Relaxed structures: amorphous Zr56N28Ta8W8

A learned potential made each cell by melting and quenching, and DFT then relaxed it at 0 K.

A cell of the glass, with its volume free (28 N, 8 Ta, 8 W and 56 Zr atoms), relaxed in r2SCAN:
100
Lattice="11.9627 0 0 0 11.9627 0 0 0 11.9627" pbc="T T T"
Zr 4.547 0.692 0.373
Zr 3.932 9.028 0.432
Zr 9.001 8.246 0.451
Ta 6.83 10.543 0.563
Ta 11.842 1.423 0.813
Zr 8.227 4.985 0.835
N 10.032 6.327 0.945
Zr 10.824 10.586 0.91
Zr 2.544 3.225 0.987
Zr 7.192 1.804 1.198
Zr 11.775 7.628 1.168
W 5.479 3.651 1.397
N 3.275 10.892 1.365
Zr 11.447 4.545 1.528
N 5.809 8.76 1.459
N 0.702 11.595 1.498
N 10.018 0.472 1.63
N 3.944 4.913 1.708
Zr 2.306 6.342 1.961
N 6.114 11.95 2.01
Zr 5.452 6.626 2.194
Zr 1.389 9.735 2.414
Zr 2.349 0.555 2.674
N 9.471 4.269 2.76
Zr 8.316 11.513 2.826
Zr 9.932 2.163 2.91
Zr 4.791 10.429 2.875
Zr 7.408 8.673 2.964
Zr 9.449 6.455 3.219
N 7.799 1.738 3.547
Zr 5.54 1.386 3.571
Zr 7.443 3.868 3.771
Ta 10.348 9.205 3.769
Zr 3.744 4.437 3.871
N 2.291 6.283 4.136
Ta 0.448 7.285 4.138
N 3.946 11.911 4.276
N 0.384 9.584 4.39
Zr 1.004 2.827 4.458
N 8.705 7.952 4.587
Zr 3.833 7.699 4.711
Zr 11.543 -0.001 4.923
N 10.741 2.091 4.915
Zr 10.54 4.327 4.86
N 8.557 5.276 5.142
Zr 2.329 10.357 5.14
Zr 6.828 6.531 5.273
N 9.956 10.612 5.515
Zr 8.317 1.09 5.649
N 2.743 3.688 5.658
Zr 3.293 1.39 5.801
Zr 8.104 9.562 5.879
Zr 5.185 11.029 6.05
Zr 1.741 5.679 6.219
N 1.092 1.604 6.327
Zr 11.676 9.181 6.495
Zr 9.633 6.68 6.551
Zr 4.814 4.213 6.747
Zr 8.161 3.864 7.001
N 10.255 4.491 7.02
N 3.114 11.365 6.999
N 7.605 7.528 7.097
Zr 10.99 2.225 7.182
Zr 5.536 8.325 7.31
W 6.099 1.729 7.636
Ta 1.981 3.125 7.623
Ta 9.964 11.207 7.627
N 4.003 2.302 7.743
Zr 1.021 11.866 7.671
Zr 2.744 9.414 8.136
W 7.096 11.297 8.072
W 11.788 4.732 8.209
N 6.253 3.745 8.411
Ta 0.394 7.165 8.53
Zr 6.717 5.867 8.627
Zr 3.451 6.372 8.624
W 8.783 1.302 8.826
Zr 3.903 0.29 8.918
Zr 8.37 8.475 8.932
Zr 4.256 3.094 9.84
Zr 11.237 9.361 9.899
Zr 5.473 9.687 9.924
Ta 11.083 0.28 10.081
Zr 1.264 2.084 10.167
N 3.197 9.91 10.241
W 6.566 0.455 10.282
Zr 7.242 3.222 10.309
W 8.739 10.75 10.343
Zr 10.423 3.229 10.559
Zr 10.129 6.236 10.561
Zr 1.244 5.037 10.711
Zr 1.879 8.024 10.728
N 3.129 1.282 10.765
N 8.779 4.603 10.765
N 7.547 9.18 10.968
Zr 6.478 7.397 11.446
Zr 1.876 11.323 11.46
Zr 4.161 5.604 11.559
W 9.081 0.85 11.764
N 0.495 3.264 11.928

A cell of the glass, with its volume free (28 N, 8 Ta, 8 W and 56 Zr atoms), relaxed in r2SCAN:
100
Lattice="11.9448 0 0 0 11.9448 0 0 0 11.9448" pbc="T T T"
Zr 8.821 8.714 0.021
N 1.275 3.772 0.15
N 0.524 9.792 0.291
Zr 9.873 1.129 0.404
W 8.325 3.824 0.599
W 5.639 3.97 0.692
N 2.104 6.975 0.653
Zr 5.394 9.204 0.672
W 7.488 11.239 0.777
Ta 6.99 6.566 0.858
Zr 11.085 4.031 1.114
Zr 0.148 7.87 1.353
Zr 1.49 1.838 1.474
Zr 2.108 4.978 1.769
N 5.222 7.229 1.788
Zr 10.953 10.623 1.812
N 3.331 0.422 1.929
N 9.474 2.569 1.931
N 9.961 8.606 1.989
Ta 9.434 6.53 2.136
Zr 1.958 10.68 2.059
Zr 3.199 7.867 2.392
Zr 4.439 2.151 2.524
Zr 7.791 1.073 2.66
N 0.477 3.596 2.818
Zr 5.042 11.094 2.848
Zr 8.171 9.713 2.911
Zr 5.001 5.327 3.013
Zr 8.201 3.873 3.19
N 0.498 9.448 3.269
Zr 10.995 1.908 3.355
Zr 5.866 8.139 3.761
Ta 10.687 8.437 4.035
Zr 2.256 3.625 4.118
Zr 11.253 5.076 4.076
N 4.293 2.653 4.605
Zr 8.127 6.022 4.884
N 11.904 6.96 5.023
Zr 0.286 11.304 4.963
W 3.558 6.584 5.116
W 6.581 10.75 5.138
Zr 6.337 2.056 5.216
Zr 1.489 8.468 5.22
N 7.43 3.864 5.317
Zr 9.234 11.586 5.35
Zr 3.237 0.775 5.546
N 11.005 1.125 5.545
Zr 9.507 2.817 5.729
W 8.482 8.632 5.686
Zr 4.182 9.82 6.117
Zr 0.731 2.541 6.167
N 9.643 5.053 6.259
Ta 1.27 5.695 6.276
Ta 10.5 6.876 6.441
Zr 3.86 3.769 6.472
Zr 6.008 7.27 6.789
N 4.264 5.976 6.879
N 3.375 11.546 7.335
Zr 10.546 9.654 7.364
Zr 7.621 4.305 7.493
Ta 7.322 9.999 7.593
N 9.202 11.343 7.65
Zr 7.776 0.95 7.79
N 9.35 2.557 7.849
N 5.184 8.893 7.894
Zr 11.025 0.883 8.027
Zr 10.826 4.408 8.121
Zr 1.481 10.335 8.074
N 0.551 2.684 8.327
Zr 3.067 7.475 8.305
N 6.625 6.128 8.444
W 0.21 7.017 8.396
Zr 2.457 1.332 8.545
W 1.819 4.343 8.592
Zr 5.416 2.271 8.68
N 3.581 3.271 8.71
Zr 8.716 7.195 8.731
Ta 4.69 5.216 8.79
Zr 4.274 10.543 9.009
N 11.479 10.629 9.151
N 8.992 4.961 9.271
Zr 6.049 7.98 9.851
Zr 9.401 11.158 9.908
Zr 9.106 2.795 10.006
N 2.972 5.494 9.976
N 2.447 11.142 10.059
N 10.625 1.061 10.29
Zr 11.367 8.752 10.329
Zr 6.504 11.259 10.328
Zr 6.949 4.951 10.368
Zr 0.218 2.685 10.514
N 7.862 7.021 10.844
Zr 1.064 5.83 10.944
Zr 0.526 11.589 10.92
Zr 3.266 3.435 11.042
Ta 9.691 5.878 11.099
Zr 2.404 9.064 11.328
Zr 6.59 1.731 11.599
Zr 3.637 0.226 11.673
Zr 4.117 6.399 11.719

A cell of the glass, with its volume free (28 N, 8 Ta, 8 W and 56 Zr atoms), relaxed in r2SCAN:
100
Lattice="11.9551 0 0 0 11.9551 0 0 0 11.9551" pbc="T T T"
N 10.572 4.415 0.227
W 7.534 1.846 0.302
N 3.021 4.307 0.384
Zr 1.507 7.718 0.374
Zr 7.231 6.959 0.682
Zr 3.074 11.048 0.666
Zr 10.508 6.431 0.823
Zr 0.796 4.327 0.908
Zr 4.447 8.213 0.913
Zr 9.573 11.792 1
Ta 5.364 0.627 1.304
N 5.135 10.395 1.327
N 5.323 6.025 1.51
Zr 3.086 2.364 1.594
N 8.515 5.404 1.585
N 0.796 6.331 1.878
Zr 7.105 9.819 2.102
Zr 9.676 3.547 2.181
Zr 3.291 5.675 2.22
Zr 0.216 1.689 2.311
Zr 6.684 4.333 2.259
Zr 10.439 9.256 2.552
Zr 1.259 11.009 2.819
Zr 7.549 1.072 3.004
N 8.83 10.917 2.97
N 11.792 3.656 3.089
N 3.695 7.743 3.089
Zr 4.135 9.852 3.267
N 2.04 1.507 3.49
Zr 8.846 6.467 3.54
Zr 5.753 7.209 3.64
Ta 0.054 6.82 3.699
Zr 10.345 0.183 3.994
N 6.299 9.309 3.968
Zr 4.001 0.961 4.212
N 6.83 5.415 4.22
Zr 1.812 3.613 4.306
N 9.003 1.902 4.386
Ta 10.895 4.5 4.732
Ta 8.155 3.761 4.81
Zr 5.208 3.975 4.942
W 0.291 9.537 4.863
Zr 2.596 7.532 4.953
Zr 8.368 9.915 4.992
W 1.051 0.659 5.104
N 9.168 5.647 5.546
Zr 6.755 0.926 5.651
N 0.312 7.687 5.663
Ta 5.645 10.162 5.664
N 4.722 0.105 6.227
Zr 2.828 10.845 6.154
Zr 7.135 6.325 6.318
Zr 9.859 1.848 6.464
Zr 10.04 7.761 6.6
Ta 10.971 11.096 6.563
Zr 3.186 4.909 6.978
Zr 0.44 5.942 6.961
N 2.51 6.986 7.15
N 9.197 9.922 7.05
Zr 0.823 2.76 7.197
Zr 3.945 1.94 7.349
Zr 7.002 2.973 7.317
Zr 9.527 4.614 7.39
Zr 4.446 8.037 7.485
Zr 1.132 8.801 7.571
W 8.25 11.804 7.671
Zr 7.332 9.079 8.184
N 10.585 6.24 8.339
N 6.362 6.979 8.272
Zr 5.4 11.382 8.255
N 1.382 4.619 8.484
Zr 1.407 11.92 8.608
Zr 5.539 4.801 8.772
W 10.207 10.036 8.888
Zr 8.369 6.546 9.203
Ta 10.792 0.655 9.294
W 8.863 2.44 9.256
N 5.283 9.433 9.271
Zr 2.334 6.556 9.475
Zr 11.34 7.697 9.792
W 6.444 1.788 9.913
N 4.681 2.943 9.87
Zr 11.556 4.688 9.891
Zr 3.117 9.609 10.023
Zr 2.595 3.604 10.097
Zr 5.361 7.422 10.187
W 8.487 11.737 10.292
Zr 3.88 0.954 10.554
N 2.03 11.427 10.678
N 0.595 3.143 10.901
N 0.575 6.283 10.993
N 9.284 6.874 11.103
N 3.334 7.601 11.098
Zr 8.957 9.05 11.231
Zr 6.001 10.466 11.15
Zr 0.037 10.485 11.297
Ta 1.152 1.295 11.401
Zr 8.408 4.49 11.42
Zr 10.451 2.305 11.557
Zr 5.062 4.336 11.76

A cell of the glass, with its volume free (28 N, 8 Ta, 8 W and 56 Zr atoms), relaxed in r2SCAN:
100
Lattice="11.9679 0 0 0 11.9679 0 0 0 11.9679" pbc="T T T"
Ta 3.862 5.277 0.106
N 0.481 7.878 0.268
Ta 8.422 9.183 0.409
W 5.899 7.829 0.577
Zr 4.08 11.109 0.639
W 9.601 11.456 0.708
N 5.947 0.515 1.071
Zr 7.941 1.865 1.097
Zr 10.438 7.111 1.077
Zr 2.29 2.686 1.169
N 9.783 3.053 1.186
Zr 1.256 5.928 1.212
N 4.409 3.509 1.402
Zr 6.334 4.761 1.419
Zr 0.402 11.862 1.931
Zr 6.76 10.712 2.177
Zr 0.793 8.901 2.273
Zr 4.046 8.094 2.444
Zr 11.401 2.697 2.499
N 4.609 10.257 2.619
Zr 5.128 1.883 2.734
N 7.145 2.983 2.735
Zr 8.978 4.4 2.729
Ta 7.964 7.473 2.662
W 9.963 9.663 2.659
Zr 3.723 4.874 3.269
N 7.462 5.715 3.645
Zr 2.8 10.854 3.634
Zr 9.193 0.277 3.8
N 11.485 0.941 3.886
N 10.543 4.076 4.068
N 7.272 11.265 4.191
Zr 0.78 4.566 4.256
Zr 10.793 7.601 4.304
Zr 1.623 1.46 4.359
N 4.013 6.831 4.42
N 4.213 0.683 4.606
Zr 6.458 3.947 4.637
Ta 11.473 10.914 4.614
Zr 5.416 10.241 4.705
Zr 1.925 7.268 4.76
Zr 6.088 6.973 4.858
Ta 8.275 9.535 5.079
Ta 3.993 2.656 5.325
Zr 9.169 5.499 5.414
Zr 10.836 2.466 5.524
N 3.4 9.919 5.5
N 8.823 1.387 5.552
Zr 6.593 0.809 5.672
N 6.322 8.889 6.079
Zr 1.421 9.658 6.27
N 0.445 7.677 6.424
Zr 3.647 5.433 6.561
N 11.393 10.593 6.665
Zr 3.606 11.872 6.695
Zr 8.287 2.996 6.774
Zr 1.541 2.798 7.016
N 10.121 4.157 7.018
Zr 11.932 5.63 7.044
Zr 4.301 8.625 6.99
N 3.538 3.326 7.229
Zr 10.576 8.575 7.215
N 8.633 9.707 7.219
Zr 9.465 11.759 7.165
W 6.264 5.396 7.37
Zr 7.469 7.762 7.624
N 5.554 0.701 7.708
W 5.435 2.736 7.718
Zr 6.636 10.725 7.801
W 1.75 7.872 8.297
Zr 0.368 11.693 8.253
N 7.171 3.731 8.432
Zr 9.01 5.221 8.591
Zr 10.887 2.724 8.777
N 9.293 7.37 8.843
W 2.818 10.172 9.133
N 8.205 11.705 9.173
Ta 4.556 0.295 9.492
Zr 3.309 3.214 9.487
Zr 4.822 6.937 9.536
Zr 9.059 9.543 9.537
Zr 7.878 1.913 9.577
Zr 2.12 5.708 9.623
N 10.961 4.802 9.707
W 10.079 0.091 10.062
Zr 11.202 6.926 10.127
Zr 6.221 4.462 10.192
Zr 5.377 9.457 10.292
Zr 1.915 0.541 10.751
Zr 7.916 6.906 10.808
Ta 0.494 4.038 10.906
Zr 7.067 11.488 11.108
N 9.836 8.298 11.224
Zr 9.459 4.259 11.444
Zr 2.471 8.25 11.379
Zr 11.551 9.855 11.398
N 5.84 6.107 11.524
N 7.196 3.179 11.572
Zr 5.092 2.086 11.688
Zr 11.237 1.707 11.847

A cell of the glass, with its volume free (28 N, 8 Ta, 8 W and 56 Zr atoms), relaxed in r2SCAN:
100
Lattice="11.8864 0 0 0 11.8864 0 0 0 11.8864" pbc="T T T"
W 7.941 4.968 0.068
N 1.508 9.241 0.085
Ta 4.639 1.141 0.272
Zr 6.171 7.342 0.862
N 9.741 1.548 0.969
Zr 0.18 2.108 1.022
Zr 2.359 4.786 1.038
Zr 7.492 1.117 1.13
Zr 11.176 5.217 1.211
N 4.37 5.881 1.155
N 1.224 6.635 1.32
Zr 5.576 3.851 1.371
Zr 3.133 7.957 1.367
Zr 2.135 11.03 1.364
Zr 10.368 11.422 1.357
Zr 0.008 8.605 1.615
Zr 9.214 7.21 1.714
N 5.247 9.341 1.786
N 9.822 9.351 1.825
N 5.484 1.751 2.107
Zr 7.695 9.792 2.216
Zr 3.183 2.088 2.764
Zr 9.719 2.302 2.933
Zr 8.038 4.923 2.912
Zr 5.247 11.603 2.921
N 2.618 4.325 3.178
W 0.646 0.506 3.316
Zr 4.481 5.857 3.338
N 6.005 4.349 3.506
Zr 1.32 6.418 3.565
N 3.162 7.657 3.644
Zr 0.441 3.466 3.969
Zr 5.006 8.813 3.967
Zr 6.601 2.336 4.089
W 10.302 6.208 4.185
Zr 10.799 9.984 4.154
N 6.671 10.194 4.174
Zr 8.35 11.679 4.285
Zr 7.932 7.983 4.647
Zr 1.869 9.323 4.619
N 4.294 1.911 4.688
N 9.083 1.665 4.974
N 8.5 5.634 4.979
N 5.673 7.045 4.96
N 0.674 11.303 5.068
Zr 3.307 3.865 5.257
Zr 2.75 0.506 5.428
Ta 9.315 3.702 5.517
Zr 6.474 5.064 5.602
Zr 11.126 1.154 5.725
N 1.368 7.458 5.803
W 11.249 7.931 5.906
Zr 3.427 6.822 6.032
N 11.469 3.317 6.115
N 7.231 3.058 6.232
Zr 6.209 10.941 6.188
Zr 0.454 5.396 6.264
Zr 5.266 2.135 6.796
Zr 6.164 7.697 7.004
Zr 9.196 10.124 6.98
N 4.378 0.164 7.127
Zr 8.286 1.25 7.088
N 2.659 4.923 7.056
Zr 9.062 6.329 7.1
Zr 3.773 9.879 7.32
Zr 0.506 10.723 7.292
Zr 1.48 3.017 7.581
N 6.914 5.745 7.72
Ta 1.522 8.085 7.866
Ta 10.498 3.506 8.066
Zr 4.778 4.86 8.147
N 7.477 11.37 8.119
Ta 2.672 0.638 8.268
Zr 7.77 3.812 8.34
W 11.638 6.065 8.727
W 2.295 5.614 8.918
Zr 10.281 8.482 8.893
Zr 6.951 9.461 9.038
Zr 5.499 0.183 9.111
Ta 11.264 1.078 9.052
N 9.246 1.931 9.06
N 1.063 11.611 9.334
Zr 4.298 7.765 9.647
Zr 7.07 6.507 9.817
Zr 8.407 11.881 10.077
Ta 3.424 3.211 10.343
Zr 2.627 10.076 10.256
W 9.876 5.564 10.375
Zr 6.29 2.899 10.479
Ta 0.382 3.877 10.452
Zr 11.728 10.466 10.726
Zr 1.889 1.07 10.929
N 6.533 8.416 10.874
W 4.608 5.441 11.029
Zr 0.855 7.29 11.018
N 6.451 0.65 11.102
Zr 9.622 2.745 11.093
Zr 8.817 8.875 11.438
N 3.59 11.426 11.544
Zr 5.595 10.254 11.78

A cell of the glass, with its volume free (28 N, 8 Ta, 8 W and 56 Zr atoms), relaxed in r2SCAN:
100
Lattice="11.9368 0 0 0 11.9368 0 0 0 11.9368" pbc="T T T"
N 4.357 2.414 0.169
Zr 6.068 7.569 0.231
N 8.422 1.203 0.263
Zr 0.432 7.635 0.336
N 7.357 3.873 0.654
Zr 11.649 4.438 0.74
Zr 6.376 1.745 0.913
N 8.138 7.093 0.943
Zr 3.322 8.895 1.1
Zr 3.682 0.369 1.156
N 4.284 6.891 1.237
Ta 5.945 10.417 1.522
Zr 10.834 10.31 1.578
Zr 9.044 2.921 1.741
Zr 2.451 5.607 1.927
W 3.46 2.992 2.028
Zr 0.644 1.484 2.142
Zr 10.02 6.695 2.104
Ta 8.232 8.95 2.05
N 0.22 6.206 2.188
N 10.479 0.85 2.318
Zr 7.106 5.435 2.256
Ta 1.606 10.619 2.308
Zr 8.542 0.063 2.8
N 7.372 1.836 2.835
N 2.747 8.938 3.344
Zr 0.717 8.071 3.377
Zr 5.312 1.31 3.516
Zr 4.704 7.47 3.46
Ta 4.232 10.394 3.69
Ta 4.668 4.212 3.954
W 9.118 4.876 4.016
N 9.262 10.264 3.955
Ta 11.792 5.364 4.113
Ta 1.694 3.225 4.271
Zr 11.521 11.259 4.28
N 0.549 1.395 4.402
Zr 7.014 9.654 4.426
Zr 10.65 2.549 4.46
Zr 2.576 0.465 4.684
Zr 7.54 2.693 4.772
Zr 2.591 5.844 5.073
Zr 9.923 8.472 5.116
Zr 7.426 6.814 5.431
N 0.082 9.018 5.358
Zr 2.23 9.325 5.542
N 5.508 3.122 5.639
N 3.797 10.822 5.856
Zr 5.584 0.282 6.023
Zr 8.784 11.425 6.037
Zr 5.021 8.976 6.398
Zr 3.524 2.865 6.549
Zr 5.209 5.524 6.491
W 0.295 7.154 6.523
N 6.794 10.466 6.535
Ta 0.565 1.405 6.587
N 7.547 1.261 6.758
Zr 9.635 4.995 6.767
Zr 0.902 4.363 7.076
N 3.118 5.045 7.083
Zr 11.75 10.366 7.205
N 9.691 9.663 7.327
N 6.348 7.243 7.405
Zr 9.516 1.91 7.489
Zr 6.571 2.986 7.701
W 2.615 6.992 7.672
Zr 7.698 8.93 7.71
Zr 2.885 11.646 7.802
N 11.226 5.722 8.044
N 8.604 3.762 8.476
Zr 10.351 7.803 8.525
Zr 6.889 11.842 8.517
W 1.559 2.277 9.014
Zr 4.01 4.663 9.045
Zr 7.23 5.638 9.014
Zr 4.962 7.725 8.98
W 9.542 10.991 9.045
W 11.522 0.708 9.067
Zr 1.657 8.979 9.383
Zr 10.81 3.678 9.457
N 5.929 3.56 9.715
Zr 0.664 6.029 9.721
N 2.912 10.698 9.686
N 8.79 6.783 9.9
Zr 4.622 1.733 10.01
N 11.634 8.054 10.273
N 5.378 6.23 10.388
Zr 7.967 2.718 10.47
Zr 4.69 10.446 10.615
W 11.261 10.135 10.674
Zr 1.577 11.73 10.993
Zr 3.234 6.604 11.161
Zr 9.36 8.282 11.346
Zr 2.331 3.436 11.422
N 10.007 3.449 11.489
Zr 8.79 5.357 11.611
Zr 7.995 11.147 11.556
Zr 10.552 1.2 11.736
Zr 5.448 4.41 11.689
N 1.427 5.561 11.778
